Relaxed structures from a DFT study of an N dangling bond (backed by two Si) near the interface of Si3N4 on the polar faces of GaN

They can include metastable forms and reference structures, such as a clean host or a free molecule. Learned potentials proposed many of the starting structures, and made any amorphous part.

A reaction's end (Ga75H22N146Si50, net moment 1 μB), relaxed in r2SCAN:
293
Lattice="11.4786 0 0 -0.4415 11.4701 0 -0.2932 -0.2245 23.9293" pbc="T T T"
H 7.245 10.297 0.022
N 10.159 1.227 0.444
N 0.032 6.625 0.544
N 9.182 4.4 0.686
N 1.685 0.429 0.839
N 6.992 1.962 0.796
N 3.838 2.71 0.839
N 0.761 3.562 0.837
N 6.131 4.977 0.764
N 2.167 8.853 0.829
N 10.538 9.632 0.782
N 4.302 11.087 0.782
N 3.057 5.773 0.862
N 8.304 7.352 0.926
N 5.264 8.075 0.892
N 7.417 10.4 1.011
Ga 8.737 2.495 1.251
Ga 10.134 7.836 1.347
Ga 9.232 10.969 1.316
Ga 6.528 0.27 1.447
Ga 0.402 1.675 1.358
Ga 5.691 3.167 1.407
Ga 10.95 4.871 1.419
Ga 4.752 6.258 1.412
Ga 1.784 7.025 1.364
Ga 0.841 10.179 1.384
Ga 3.372 0.897 1.454
Ga 2.583 4.082 1.464
Ga 7.845 5.557 1.459
Ga 3.916 9.334 1.491
Ga 6.998 8.611 1.558
N 0.356 1.738 3.335
N 8.796 2.501 3.268
N 10.967 4.829 3.339
N 1.692 7.086 3.349
N 10.106 7.843 3.309
N 9.22 10.934 3.296
N 6.533 0.193 3.4
N 3.473 0.944 3.404
N 5.654 3.257 3.367
N 2.57 3.999 3.406
N 7.875 5.546 3.379
N 4.815 6.313 3.382
N 3.909 9.36 3.41
N 0.815 10.12 3.359
N 7.002 8.609 3.461
Ga 1.681 0.447 3.986
Ga 10.091 1.233 3.99
Ga 7.012 1.993 3.958
Ga 3.901 2.731 4.026
Ga 0.803 3.506 3.996
Ga 9.21 4.264 3.981
Ga 6.102 5.026 4.019
Ga 3.024 5.803 3.981
Ga -0.052 6.599 4.014
Ga 8.351 7.331 4.015
Ga 2.121 8.858 4.019
Ga 10.531 9.643 3.974
Ga 7.456 10.424 4.005
Ga 5.229 8.079 4.056
Ga 4.344 11.154 4.054
N 7.007 1.984 5.929
N 9.215 4.271 5.932
N 3.022 5.802 5.946
N 10.528 9.644 5.934
N 1.687 0.454 5.959
N 10.093 1.22 5.954
N 3.902 2.739 5.977
N 0.809 3.507 5.952
N 6.115 5.029 5.96
N -0.066 6.579 5.961
N 8.343 7.341 5.956
N 5.227 8.092 5.99
N 2.13 8.872 5.968
N 7.454 10.411 5.957
N 4.343 11.156 5.997
Ga 6.56 0.205 6.597
Ga 3.446 0.962 6.62
Ga 0.379 1.728 6.622
Ga 8.763 2.489 6.585
Ga 5.673 3.24 6.591
Ga 2.577 4.02 6.598
Ga 10.98 4.785 6.589
Ga 7.884 5.549 6.562
Ga 4.784 6.296 6.598
Ga 1.713 7.082 6.591
Ga 10.103 7.875 6.599
Ga 7.004 8.621 6.575
Ga 3.894 9.367 6.61
Ga 0.809 10.147 6.619
Ga 9.216 10.908 6.608
N 8.76 2.494 8.537
N 5.668 3.233 8.542
N 10.993 4.787 8.541
N 7.881 5.562 8.499
N 4.789 6.285 8.545
N 1.719 7.085 8.533
N 10.11 7.902 8.548
N 6.997 8.624 8.518
N 3.893 9.353 8.549
N 6.548 0.191 8.559
N 3.446 0.963 8.575
N 0.389 1.724 8.595
N 2.578 4.015 8.556
N 0.818 10.145 8.59
N 9.215 10.906 8.569
Ga 9.206 4.297 9.128
Ga -0.053 6.598 9.136
Ga 8.335 7.351 9.119
Ga 5.235 8.079 9.139
Ga 10.087 1.224 9.195
Ga 6.994 1.976 9.188
Ga 3.898 2.747 9.215
Ga 0.834 3.51 9.239
Ga 6.129 5.014 9.155
Ga 3.014 5.797 9.197
Ga 2.135 8.856 9.221
Ga 7.444 10.394 9.186
Ga 4.319 11.138 9.174
Ga 1.708 0.439 9.282
Ga 10.547 9.676 9.282
N 8.347 7.374 11.034
N 10.064 1.24 11.136
N 9.2 4.337 11.052
N 6.143 4.981 11.106
N 3.007 5.798 11.142
N -0.057 6.633 11.055
N 5.247 8.044 11.075
N 4.278 11.09 11.11
N 6.995 1.957 11.156
N 3.898 2.753 11.17
N 0.83 3.522 11.236
N 2.147 8.829 11.179
N 7.431 10.39 11.155
N 1.718 0.424 11.264
N 10.556 9.739 11.316
Ga 10.966 4.865 11.647
Ga 6.477 0.151 11.714
Ga 8.774 2.561 11.699
Ga 7.872 5.62 11.714
Ga 4.799 6.248 11.702
Ga 10.094 7.894 11.73
Ga 7 8.583 11.702
Ga 3.934 9.279 11.749
Ga 5.669 3.214 11.775
Ga 1.678 7.047 11.815
Ga 3.49 0.96 11.863
Ga 0.352 1.707 11.851
Ga 2.605 4.048 11.92
Ga 9.129 10.996 11.866
Ga 0.93 10.1 12.009
H 3.757 1.111 13.443
H 0.208 1.512 13.388
N 6.103 -0.014 13.545
N 8.948 2.946 13.554
N 10.804 5.196 13.579
N 8.088 5.771 13.629
N 5.017 6.096 13.598
N 10.001 7.815 13.628
N 6.986 8.277 13.592
N 1.406 7.12 13.738
N 4.061 8.674 13.743
N 2.952 4.269 13.794
N 9.028 -0.018 13.931
N 5.578 3.126 13.863
H -0.007 4.529 13.998
N 1.568 9.807 13.959
H 6.547 3.379 14.097
Si 9.162 4.571 14.071
Si 8.404 7.415 14.148
H 4.266 9.612 14.124
Si 5.498 7.603 14.194
Si -0.213 6.832 14.264
H 0.459 2.643 14.448
Si 4.556 4.643 14.351
Si 2.386 8.329 14.48
H 9.326 10.954 14.479
Si 5.601 1.319 14.575
Si 6.96 11.159 14.615
Si 8.838 1.702 14.708
N 0.561 3.384 15.145
N 7.259 1.357 15.275
Si 2.181 3.897 15.264
Si 0.894 10.587 15.253
N 1.52 0.794 15.507
N 9.247 4.345 15.739
N 10.669 10.633 15.679
N 3.369 2.726 15.846
N 4.656 0.444 15.9
N 10.097 1.828 15.909
N 5.695 7.636 15.906
N 8.47 7.851 15.856
N 6.59 10.161 15.927
N -0.386 6.784 16.015
N 4.685 4.829 16.083
Si 10.632 3.446 16.171
N 2.805 8.031 16.169
Si -0.104 0.792 16.283
Si 3.021 1.165 16.279
H 7.105 4.051 16.262
H 9.101 5.135 16.352
N 1.945 5.245 16.394
Si 7.039 8.576 16.443
Si 9.806 7.578 16.899
Si 4.375 7.914 16.901
N 1.288 10.015 16.896
Si 5.271 10.852 16.918
Si 4.536 3.334 16.98
H 6.411 2.049 17.075
Si 3.435 5.386 17.204
Si 0.498 5.743 17.154
Si -0.363 10.186 17.301
N 4.249 9.565 17.531
N 11.08 4.194 17.616
Si 2.512 9.155 17.604
N 5.675 2.335 17.726
H 6.804 6.045 17.844
N 2.591 1.339 17.927
N 10.302 8.905 17.943
N -0.145 0.304 18.005
N 9.397 6.423 18.087
N 4.059 6.687 18.103
N 6.854 0.107 18.174
N 3.49 3.991 18.197
N 7.087 8.755 18.155
H 2.042 0.6 18.337
H 8.745 2.125 18.643
N 0.604 6.736 18.59
Si 7.925 5.979 18.795
Si 2.669 2.718 18.936
Si 7.372 10.348 18.883
N 9.641 2.192 19.121
Si 10.061 3.872 19.051
Si 5.911 1.257 19.155
N 8.353 4.413 19.334
N 2.107 8.838 19.338
Si 10.361 0.672 19.421
Si 10.565 6.499 19.373
N 8.979 10.659 19.507
Si 10.11 9.284 19.647
Si 6.503 8.111 19.721
Si 4.276 6.263 19.826
Si 1.605 7.256 19.944
N 4.975 -0.08 19.956
N 1.295 3.014 19.965
N 3.809 2.289 20.124
N 10.926 4.964 20.076
N 5.427 4.888 20.167
N 2.564 5.847 20.274
N 7.5 6.848 20.25
N 9.899 7.758 20.319
N 4.895 7.91 20.275
N 6.639 9.741 20.32
N 6.399 2.46 20.37
Si 7.115 4.024 20.437
N 2.141 0.307 20.51
Si 1.123 4.641 20.613
N -0.029 9.877 20.601
Si 1.717 10.052 20.587
Si 3.774 0.729 20.798
Si 4.895 3.355 20.757
Si 4.78 9.723 20.807
N 10.987 0.925 21.137
Si 1.129 1.587 21.056
H -0.388 10.69 21.118
Si 8.695 7.361 21.473
H 0.164 8.223 21.525
N 0.705 7.358 21.565
N 3.137 9.864 21.681
Si 7.26 10.083 21.919
N 8.362 0.275 22.149
N 7.364 4.291 22.175
N 0.773 4.82 22.323
N 8.207 8.736 22.323
N 4.517 3.627 22.415
N 9.547 6.017 22.365
N 5.529 10.135 22.408
H 7.562 0.814 22.502
N 4.077 0.929 22.475
Si 9.802 1.25 22.501
N 1.674 2.291 22.539
N 10.12 3.025 22.521
H 5.495 6.112 22.562
Si -0.162 6.229 22.651
Si 8.969 4.387 22.838
Si 5.787 4.714 22.943
Si 3.427 2.397 23.047
Si 0.38 3.343 23.044
Si 4.05 10.818 22.961
H 1.932 8.627 23.737
H 10.173 9.391 23.69
H 7.956 7.281 23.845
H 5.01 7.906 23.802

A reaction's end (Ga75H20N146Si50, net moment 1 μB), relaxed in r2SCAN:
291
Lattice="11.4786 0 0 -0.4415 11.4701 0 -0.2932 -0.2245 23.9293" pbc="T T T"
H 7.243 10.308 0.022
N 10.158 1.235 0.451
N 0.033 6.633 0.547
N 9.184 4.408 0.69
N 1.683 0.434 0.84
N 6.992 1.969 0.798
N 3.84 2.716 0.839
N 0.763 3.569 0.843
N 6.132 4.982 0.761
N 2.166 8.859 0.83
N 10.536 9.638 0.783
N 4.302 11.093 0.779
N 3.058 5.778 0.865
N 8.303 7.358 0.926
N 5.264 8.081 0.891
N 7.416 10.407 1.012
Ga 8.735 2.504 1.258
Ga 10.134 7.842 1.349
Ga 9.23 10.974 1.32
Ga 6.527 0.277 1.447
Ga 0.403 1.682 1.363
Ga 5.692 3.175 1.409
Ga 10.951 4.878 1.422
Ga 4.753 6.263 1.411
Ga 1.784 7.032 1.366
Ga 0.84 10.184 1.385
Ga 3.371 0.903 1.453
Ga 2.585 4.088 1.466
Ga 7.844 5.564 1.46
Ga 3.916 9.34 1.49
Ga 6.997 8.617 1.557
N 0.355 1.743 3.338
N 8.795 2.507 3.272
N 10.967 4.834 3.342
N 10.105 7.849 3.31
N 9.219 10.94 3.298
N 6.531 0.199 3.4
N 3.472 0.949 3.403
N 5.653 3.263 3.368
N 2.57 4.004 3.408
N 7.874 5.552 3.38
N 4.814 6.319 3.382
N 1.692 7.091 3.351
N 3.908 9.366 3.409
N 0.813 10.125 3.359
N 7.001 8.615 3.461
Ga 1.68 0.452 3.988
Ga 10.09 1.239 3.993
Ga 7.01 1.998 3.96
Ga 3.9 2.735 4.028
Ga 0.802 3.511 3.998
Ga 9.209 4.27 3.983
Ga 6.101 5.032 4.02
Ga 3.024 5.809 3.982
Ga -0.053 6.604 4.016
Ga 8.35 7.337 4.016
Ga 2.12 8.864 4.02
Ga 10.53 9.648 3.975
Ga 7.454 10.429 4.006
Ga 5.228 8.085 4.056
Ga 4.342 11.159 4.054
N 7.005 1.988 5.931
N 9.213 4.276 5.934
N 3.02 5.806 5.947
N 10.527 9.648 5.935
N 1.686 0.458 5.96
N 10.091 1.224 5.956
N 3.9 2.744 5.977
N 0.807 3.511 5.953
N 6.113 5.033 5.961
N -0.068 6.584 5.962
N 8.342 7.345 5.956
N 5.225 8.096 5.989
N 2.128 8.877 5.968
N 7.452 10.415 5.957
N 4.341 11.161 5.997
Ga 6.558 0.209 6.598
Ga 3.444 0.966 6.621
Ga 0.378 1.732 6.624
Ga 8.761 2.493 6.586
Ga 5.672 3.244 6.592
Ga 2.575 4.024 6.599
Ga 10.978 4.789 6.591
Ga 7.882 5.554 6.563
Ga 4.782 6.301 6.599
Ga 1.711 7.086 6.593
Ga 10.101 7.879 6.601
Ga 7.002 8.626 6.576
Ga 3.893 9.372 6.611
Ga 0.807 10.152 6.62
Ga 9.214 10.912 6.61
N 8.757 2.497 8.538
N 5.665 3.237 8.543
N 10.991 4.79 8.542
N 7.878 5.566 8.5
N 4.787 6.289 8.545
N 1.716 7.088 8.534
N 10.107 7.905 8.55
N 6.995 8.627 8.519
N 3.89 9.357 8.549
N 6.545 0.194 8.56
N 3.443 0.967 8.576
N 0.387 1.728 8.596
N 2.575 4.019 8.557
N 0.815 10.149 8.591
N 9.213 10.909 8.57
Ga 9.203 4.301 9.128
Ga -0.056 6.601 9.138
Ga 8.333 7.354 9.121
Ga 5.232 8.083 9.139
Ga 10.084 1.228 9.195
Ga 6.991 1.979 9.188
Ga 3.895 2.751 9.217
Ga 0.832 3.514 9.241
Ga 6.127 5.017 9.156
Ga 3.011 5.8 9.198
Ga 2.132 8.859 9.221
Ga 7.441 10.397 9.188
Ga 4.316 11.141 9.175
Ga 1.705 0.443 9.283
Ga 10.544 9.68 9.284
N 8.344 7.376 11.035
N 10.062 1.242 11.135
N 9.196 4.339 11.051
N 6.14 4.984 11.107
N 3.003 5.8 11.143
N -0.061 6.634 11.057
N 5.244 8.046 11.075
N 4.274 11.093 11.111
N 6.991 1.959 11.156
N 3.894 2.756 11.171
N 0.826 3.526 11.238
N 2.144 8.831 11.177
N 7.427 10.393 11.156
N 1.715 0.428 11.265
N 10.552 9.742 11.317
Ga 6.473 0.154 11.715
Ga 8.772 2.563 11.698
Ga 10.959 4.866 11.652
Ga 7.869 5.621 11.715
Ga 4.795 6.25 11.703
Ga 10.09 7.896 11.732
Ga 6.997 8.585 11.702
Ga 3.93 9.281 11.749
Ga 5.666 3.216 11.775
Ga 1.674 7.049 11.815
Ga 3.488 0.963 11.864
Ga 0.349 1.711 11.852
Ga 2.601 4.051 11.924
Ga 9.124 10.999 11.868
Ga 0.928 10.102 12.006
H 3.76 1.117 13.444
H 0.204 1.522 13.39
N 6.096 -0.014 13.546
N 8.944 2.946 13.55
N 10.793 5.194 13.584
N 8.08 5.77 13.631
N 5.01 6.096 13.599
N 9.996 7.814 13.63
N 6.982 8.275 13.591
N 1.401 7.121 13.738
N 4.059 8.674 13.741
N 2.947 4.269 13.799
N 9.021 -0.011 13.93
N 5.576 3.129 13.863
H -0.016 4.529 14.003
N 1.573 9.81 13.951
H 6.548 3.377 14.086
Si 9.149 4.568 14.081
Si 8.399 7.412 14.147
H 4.263 9.612 14.122
Si 5.494 7.603 14.193
Si -0.219 6.829 14.264
Si 4.554 4.642 14.353
H 0.44 2.658 14.451
Si 2.384 8.329 14.478
H 9.321 10.96 14.476
Si 5.592 1.319 14.574
Si 6.955 11.165 14.615
Si 8.827 1.71 14.712
N 0.547 3.393 15.157
Si 0.897 10.592 15.241
N 7.249 1.365 15.273
Si 2.172 3.896 15.268
N 1.52 0.799 15.498
N 9.202 4.324 15.748
N 10.669 10.636 15.652
N 3.368 2.731 15.849
N 4.651 0.448 15.903
N 10.087 1.831 15.915
N 5.69 7.639 15.905
N 8.466 7.845 15.856
N 6.587 10.162 15.922
N -0.389 6.774 16.014
N 4.711 4.825 16.083
Si 10.608 3.454 16.179
N 2.8 8.034 16.167
Si -0.106 0.796 16.263
Si 3.017 1.17 16.279
H 9.031 5.106 16.365
N 1.952 5.244 16.399
Si 7.036 8.577 16.441
Si 9.802 7.567 16.895
Si 4.372 7.92 16.9
N 1.281 10.02 16.887
Si 5.27 10.855 16.918
Si 4.545 3.333 16.979
H 6.449 2.074 17.077
Si 3.451 5.386 17.2
Si 0.5 5.741 17.155
Si -0.378 10.182 17.273
N 4.243 9.569 17.527
N 11.071 4.191 17.623
Si 2.506 9.163 17.596
N 5.701 2.355 17.719
H 6.821 6.022 17.843
N 2.579 1.35 17.926
N 10.299 8.903 17.931
N -0.167 0.298 17.977
N 9.403 6.423 18.093
N 4.064 6.69 18.101
N 6.849 0.101 18.166
N 3.505 3.997 18.197
N 7.087 8.755 18.152
H 2.035 0.61 18.341
N 0.614 6.747 18.584
Si 7.935 5.972 18.802
Si 2.682 2.728 18.936
Si 7.372 10.351 18.877
Si 5.931 1.268 19.147
Si 10.086 3.879 19.087
N 9.787 2.217 19.336
N 8.377 4.41 19.345
N 2.105 8.851 19.334
Si 10.368 0.653 19.401
Si 10.578 6.51 19.372
N 8.982 10.651 19.505
Si 10.111 9.285 19.635
Si 6.509 8.116 19.72
Si 4.287 6.267 19.824
Si 1.612 7.268 19.942
N 4.982 -0.077 19.951
N 1.333 3.042 19.983
N 3.832 2.287 20.108
N 10.954 4.989 20.087
N 5.439 4.891 20.165
N 7.508 6.852 20.25
N 2.574 5.862 20.278
N 9.907 7.765 20.319
N 4.901 7.914 20.273
N 6.645 9.746 20.319
N 6.407 2.455 20.377
Si 7.137 4.004 20.438
N 2.141 0.323 20.511
Si 1.148 4.662 20.625
N -0.027 9.89 20.591
Si 1.721 10.066 20.582
Si 3.783 0.734 20.793
Si 4.906 3.359 20.752
Si 4.785 9.731 20.801
N 10.983 0.941 21.137
Si 1.14 1.614 21.051
H -0.396 10.677 21.134
Si 8.701 7.367 21.472
H 0.169 8.23 21.525
N 0.712 7.369 21.567
N 3.138 9.875 21.675
Si 7.263 10.087 21.919
N 8.362 0.278 22.158
N 7.371 4.289 22.177
N 0.784 4.829 22.334
N 8.212 8.741 22.323
N 4.519 3.633 22.41
N 9.552 6.023 22.366
N 5.531 10.139 22.406
H 7.553 0.821 22.485
N 4.08 0.936 22.472
Si 9.79 1.262 22.519
N 1.676 2.297 22.546
N 10.126 3.033 22.532
H 5.506 6.117 22.56
Si -0.157 6.237 22.653
Si 8.973 4.395 22.843
Si 5.792 4.718 22.938
Si 3.433 2.403 23.047
Si 4.052 10.824 22.958
Si 0.385 3.352 23.051
H 1.93 8.632 23.737
H 10.168 9.396 23.692
H 7.957 7.289 23.845
H 5.01 7.912 23.801

A reaction's end (Ga75H22N146Si50, net moment 1 μB), relaxed in HSE06:
293
Lattice="11.4786 0 0 -0.4415 11.4701 0 -0.2932 -0.2245 23.9293" pbc="T T T"
H 7.247 10.307 0.024
N 10.159 1.238 0.453
N 0.03 6.636 0.541
N 9.185 4.411 0.689
N 6.995 1.97 0.819
N 3.843 2.719 0.838
N 0.764 3.571 0.842
N 6.132 4.984 0.76
N 2.165 8.862 0.837
N 10.537 9.641 0.792
N 4.304 11.092 0.775
N 1.685 0.437 0.861
N 3.056 5.781 0.885
N 8.305 7.362 0.929
N 5.265 8.083 0.899
N 7.417 10.407 1.012
Ga 8.738 2.506 1.259
Ga 9.229 10.976 1.323
Ga 6.529 0.275 1.45
Ga 0.404 1.686 1.365
Ga 5.692 3.178 1.411
Ga 10.953 4.881 1.418
Ga 4.754 6.265 1.416
Ga 1.781 7.034 1.367
Ga 10.134 7.845 1.352
Ga 0.84 10.187 1.394
Ga 3.376 0.906 1.452
Ga 2.585 4.087 1.468
Ga 7.845 5.567 1.457
Ga 3.916 9.342 1.493
Ga 6.999 8.619 1.562
N 0.353 1.746 3.341
N 8.797 2.509 3.274
N 10.966 4.837 3.339
N 10.105 7.85 3.314
N 9.218 10.942 3.302
N 6.532 0.198 3.403
N 3.475 0.951 3.404
N 5.653 3.265 3.371
N 2.569 4.004 3.41
N 7.874 5.553 3.378
N 4.816 6.32 3.386
N 1.69 7.093 3.353
N 3.908 9.367 3.412
N 0.813 10.126 3.366
N 7.002 8.616 3.465
Ga 1.681 0.455 3.985
Ga 10.09 1.241 3.994
Ga 7.011 1.999 3.957
Ga 3.9 2.737 4.028
Ga 0.801 3.514 3.998
Ga 9.21 4.273 3.982
Ga 6.102 5.033 4.021
Ga 3.023 5.81 3.979
Ga -0.053 6.605 4.017
Ga 8.35 7.338 4.017
Ga 2.121 8.865 4.022
Ga 10.528 9.65 3.978
Ga 7.454 10.431 4.009
Ga 5.228 8.086 4.058
Ga 4.343 11.16 4.056
N 7.005 1.989 5.929
N 9.213 4.277 5.933
N 3.02 5.807 5.945
N 10.526 9.649 5.937
N 1.686 0.459 5.959
N 10.09 1.225 5.957
N 3.9 2.744 5.978
N 0.807 3.513 5.953
N 6.113 5.035 5.962
N -0.069 6.585 5.963
N 8.341 7.346 5.958
N 5.224 8.097 5.991
N 2.128 8.877 5.97
N 7.452 10.415 5.96
N 4.34 11.161 5.999
Ga 6.557 0.21 6.597
Ga 3.444 0.967 6.62
Ga 0.378 1.733 6.62
Ga 8.76 2.495 6.583
Ga 5.671 3.245 6.59
Ga 2.575 4.026 6.597
Ga 10.977 4.791 6.589
Ga 7.882 5.555 6.563
Ga 4.781 6.301 6.598
Ga 1.71 7.086 6.592
Ga 10.1 7.879 6.601
Ga 7.001 8.626 6.576
Ga 3.892 9.372 6.611
Ga 0.806 10.153 6.618
Ga 9.213 10.913 6.61
N 8.755 2.498 8.536
N 5.664 3.237 8.541
N 10.989 4.792 8.541
N 7.877 5.566 8.5
N 4.785 6.289 8.545
N 1.714 7.088 8.534
N 10.105 7.905 8.55
N 6.993 8.627 8.52
N 6.545 0.194 8.558
N 3.443 0.967 8.575
N 0.386 1.729 8.593
N 2.575 4.02 8.555
N 3.89 9.356 8.55
N 0.813 10.148 8.589
N 9.211 10.909 8.57
Ga 9.202 4.301 9.124
Ga -0.057 6.602 9.136
Ga 8.331 7.355 9.12
Ga 5.231 8.081 9.14
Ga 10.084 1.228 9.189
Ga 6.989 1.979 9.184
Ga 3.894 2.751 9.213
Ga 0.831 3.515 9.236
Ga 6.125 5.017 9.155
Ga 3.01 5.801 9.198
Ga 2.131 8.859 9.219
Ga 7.439 10.397 9.186
Ga 4.316 11.141 9.173
Ga 1.704 0.442 9.278
Ga 10.543 9.679 9.282
N 9.196 4.34 11.047
N 8.34 7.376 11.034
N 10.06 1.242 11.129
N 6.138 4.981 11.106
N 3.002 5.802 11.144
N -0.064 6.635 11.056
N 5.243 8.043 11.077
N 4.275 11.088 11.109
N 6.988 1.959 11.152
N 3.892 2.756 11.168
N 0.826 3.529 11.231
N 2.142 8.831 11.176
N 7.425 10.391 11.155
N 1.714 0.426 11.259
N 10.55 9.74 11.315
Ga 10.958 4.866 11.645
Ga 6.472 0.154 11.711
Ga 8.769 2.564 11.687
Ga 7.868 5.62 11.71
Ga 4.795 6.247 11.706
Ga 10.087 7.894 11.732
Ga 6.994 8.583 11.704
Ga 3.928 9.277 11.746
Ga 0.349 1.713 11.84
Ga 5.663 3.215 11.772
Ga 1.67 7.05 11.814
Ga 3.488 0.961 11.854
Ga 2.601 4.052 11.919
Ga 9.123 10.999 11.857
Ga 0.926 10.102 12.002
H 3.752 1.114 13.44
H 0.207 1.526 13.384
N 6.096 -0.008 13.543
N 8.94 2.949 13.537
N 10.795 5.192 13.578
N 8.081 5.767 13.624
N 5.014 6.085 13.602
N 9.989 7.808 13.629
N 6.977 8.268 13.594
N 1.392 7.125 13.737
N 4.053 8.665 13.74
N 2.943 4.274 13.798
N 9.019 -0.01 13.924
N 5.568 3.12 13.869
H -0.019 4.53 14.002
N 1.567 9.807 13.953
H 6.538 3.37 14.091
Si 9.154 4.568 14.067
Si 8.394 7.405 14.148
H 4.26 9.599 14.123
Si 5.489 7.595 14.193
Si -0.226 6.827 14.261
Si 4.546 4.635 14.358
H 0.448 2.66 14.461
Si 2.378 8.329 14.477
H 9.318 10.967 14.472
Si 5.594 1.322 14.572
Si 6.953 11.169 14.611
Si 8.834 1.708 14.691
N 0.551 3.4 15.157
Si 0.898 10.589 15.246
N 7.255 1.363 15.263
Si 2.171 3.91 15.269
N 1.523 0.795 15.5
N 9.213 4.328 15.731
N 10.671 10.64 15.653
N 3.355 2.738 15.845
N 4.649 0.456 15.894
N 10.109 1.833 15.876
N 5.685 7.64 15.904
N 8.459 7.841 15.856
N 6.583 10.165 15.92
N -0.399 6.772 16.011
N 4.692 4.824 16.09
Si 10.611 3.458 16.169
N 2.796 8.036 16.168
Si -0.099 0.798 16.255
Si 3.016 1.175 16.279
H 9.036 5.105 16.349
N 1.941 5.25 16.404
Si 7.03 8.58 16.436
Si 9.797 7.568 16.894
Si 4.369 7.925 16.898
N 1.274 10.022 16.891
Si 5.265 10.858 16.911
Si 4.512 3.335 16.983
H 6.368 2.03 17.065
Si 3.436 5.393 17.205
Si 0.485 5.743 17.155
Si -0.384 10.189 17.274
H 8.358 2.133 17.481
N 4.235 9.574 17.515
N 11.057 4.194 17.623
Si 2.502 9.161 17.591
N 5.638 2.323 17.716
H 8.106 2.779 17.747
N 2.567 1.36 17.922
H 6.827 6.023 17.856
N 10.291 8.906 17.926
N -0.181 0.306 17.974
N 9.409 6.425 18.097
N 4.059 6.697 18.101
N 7.081 8.763 18.15
N 6.827 0.102 18.166
N 3.49 4.006 18.206
H 2.027 0.618 18.336
N 0.613 6.756 18.576
Si 7.944 5.984 18.816
Si 2.679 2.727 18.944
Si 7.362 10.359 18.872
Si 5.901 1.27 19.148
Si 10.098 3.901 19.099
N 2.111 8.851 19.329
Si 10.384 0.651 19.424
N 9.822 2.233 19.393
N 8.392 4.432 19.378
Si 10.583 6.524 19.375
N 8.977 10.659 19.5
Si 10.106 9.291 19.627
Si 6.506 8.124 19.717
Si 4.286 6.275 19.821
Si 1.611 7.27 19.933
N 4.98 -0.078 19.956
N 1.336 3.046 19.995
N 3.839 2.279 20.104
N 10.97 5.006 20.089
N 5.439 4.9 20.173
N 2.575 5.869 20.277
N 7.504 6.864 20.253
N 9.902 7.775 20.319
N 4.9 7.923 20.267
N 6.644 9.752 20.316
N 6.406 2.472 20.359
Si 7.134 4.023 20.447
N 2.14 0.326 20.508
Si 1.158 4.671 20.63
N -0.024 9.895 20.567
Si 1.723 10.068 20.57
Si 4.907 3.361 20.749
Si 3.78 0.727 20.8
Si 4.786 9.738 20.799
Si 1.143 1.614 21.06
H -0.388 10.68 21.115
N 10.997 0.932 21.158
N 0.703 7.367 21.549
Si 8.697 7.373 21.471
H 0.154 8.224 21.497
N 3.141 9.888 21.666
Si 7.266 10.09 21.915
N 8.372 0.275 22.162
N 7.37 4.29 22.182
N 0.786 4.834 22.336
N 8.206 8.743 22.323
N 4.522 3.629 22.407
N 9.549 6.026 22.362
N 5.532 10.143 22.399
H 7.563 0.823 22.47
N 4.077 0.937 22.475
Si 9.802 1.26 22.522
N 10.129 3.035 22.536
N 1.681 2.303 22.55
H 5.498 6.113 22.559
Si -0.164 6.236 22.644
Si 8.975 4.396 22.844
Si 5.79 4.716 22.937
Si 3.434 2.405 23.046
Si 4.056 10.826 22.954
Si 0.386 3.356 23.051
H 1.927 8.638 23.746
H 10.17 9.4 23.703
H 7.962 7.297 23.849
H 5.012 7.912 23.811
